Relaxed crystal structures

MgCdPo2 (R3m), relaxed in r2SCAN+rVV10:
{"group": "R3m", "cell": {"a": 4.719, "c": 23.04}, "sites": [["Mg", "3a", 0, 0, 0], ["Cd", "3a", 0, 0, 0.4985], ["Po", "3a", 0, 0, 0.3724], ["Po", "3a", 0, 0, 0.8753]]}

MgCdTe2 (R3m), relaxed in r2SCAN+rVV10:
{"group": "R3m", "cell": {"a": 4.584, "c": 22.404}, "sites": [["Mg", "3a", 0, 0, 0], ["Cd", "3a", 0, 0, 0.4986], ["Te", "3a", 0, 0, 0.3725], ["Te", "3a", 0, 0, 0.8756]]}

MgCdSe2 (R3m), relaxed in r2SCAN+rVV10:
{"group": "R3m", "cell": {"a": 4.256, "c": 20.805}, "sites": [["Mg", "3a", 0, 0, 0], ["Cd", "3a", 0, 0, 0.4979], ["Se", "3a", 0, 0, 0.3709], ["Se", "3a", 0, 0, 0.8768]]}

CdZnTe2 (R3m), relaxed in r2SCAN+rVV10:
{"group": "R3m", "cell": {"a": 4.447, "c": 21.936}, "sites": [["Zn", "3a", 0, 0, 0], ["Cd", "3a", 0, 0, 0.4976], ["Te", "3a", 0, 0, 0.3696], ["Te", "3a", 0, 0, 0.8801]]}

SrCdSe2 (R3m), relaxed in r2SCAN+rVV10:
{"group": "R3m", "cell": {"a": 4.537, "c": 23.043}, "sites": [["Sr", "3a", 0, 0, 0], ["Cd", "3a", 0, 0, 0.501], ["Se", "3a", 0, 0, 0.387], ["Se", "3a", 0, 0, 0.869]]}
